Relaxed point defects in Sr2Ag2In (C2/c)

Each is one defect in a periodic cell, named by the atoms that it adds and removes. Nearby atoms may have rearranged, and its site needn't be the most stable one. Unless it was free, the lattice is the bulk crystal's, which may come from another functional.

One Sr vacancy (Ag24In12Sr23), relaxed in r2SCAN:
59
Lattice="-10.706 0 -0.015 -3.2086 9.24 -8.5924 -3.2086 -9.24 -8.5924" pbc="T T T"
In -6.964 -2.145 -15.059
In -12.219 0.949 -15.045
Sr -8.573 0.894 -14.266
Sr -14.204 -2.019 -14.238
Ag -11.342 -0.84 -12.954
Ag -6.109 -3.865 -12.919
Ag -8.902 -2.268 -12.85
Ag -6.03 2.307 -12.884
Ag -8.933 3.907 -12.861
Ag -14.285 0.879 -12.831
Sr -11.539 2.17 -11.662
Sr -11.594 -3.98 -11.639
Sr -6.22 -0.868 -11.572
Sr -6.187 5.292 -11.595
In -13.377 -0.977 -10.791
In -13.369 5.157 -10.762
In -8.074 -4.088 -10.726
In -8.036 2.093 -10.739
Sr -4.505 -3.935 -9.902
Sr -9.847 -0.905 -9.884
Sr -4.474 2.192 -9.866
Sr -9.833 5.246 -9.894
Sr -9.983 -7.128 -9.749
Ag -12.614 -5.378 -8.67
Ag -12.476 0.818 -8.652
Ag -7.011 -8.366 -8.624
Ag -4.512 -6.89 -8.566
Ag -10.084 -3.969 -8.579
Ag -7.106 -2.241 -8.641
Ag -10.025 2.247 -8.551
Ag -7.118 3.902 -8.634
Ag -4.655 5.326 -8.567
Ag -12.446 6.946 -8.649
Ag -9.997 8.358 -8.554
Ag -4.64 -0.819 -8.547
Sr -7.272 -5.262 -7.333
Sr -12.639 -2.19 -7.325
Sr -7.293 0.884 -7.321
Sr -12.642 3.974 -7.32
Sr -7.275 7.055 -7.321
In -9.12 -2.131 -6.483
In -3.755 -5.103 -6.415
In -3.741 0.977 -6.421
In -9.11 4.058 -6.43
Sr -10.981 -5.397 -5.712
Sr -5.56 -2.168 -5.573
Sr -10.916 0.895 -5.577
Sr -5.574 3.94 -5.581
Ag -8.223 -3.931 -4.373
Ag -11.061 -2.294 -4.271
Ag -2.797 -0.831 -4.312
Ag -8.153 2.225 -4.339
Ag -11.154 4.003 -4.325
Ag -5.719 0.814 -4.218
Sr -8.344 -0.924 -3.056
Sr -3.031 2.2 -2.984
In -10.212 2.163 -2.288
In -4.78 -0.966 -2.112
Sr -1.152 -0.805 -1.186
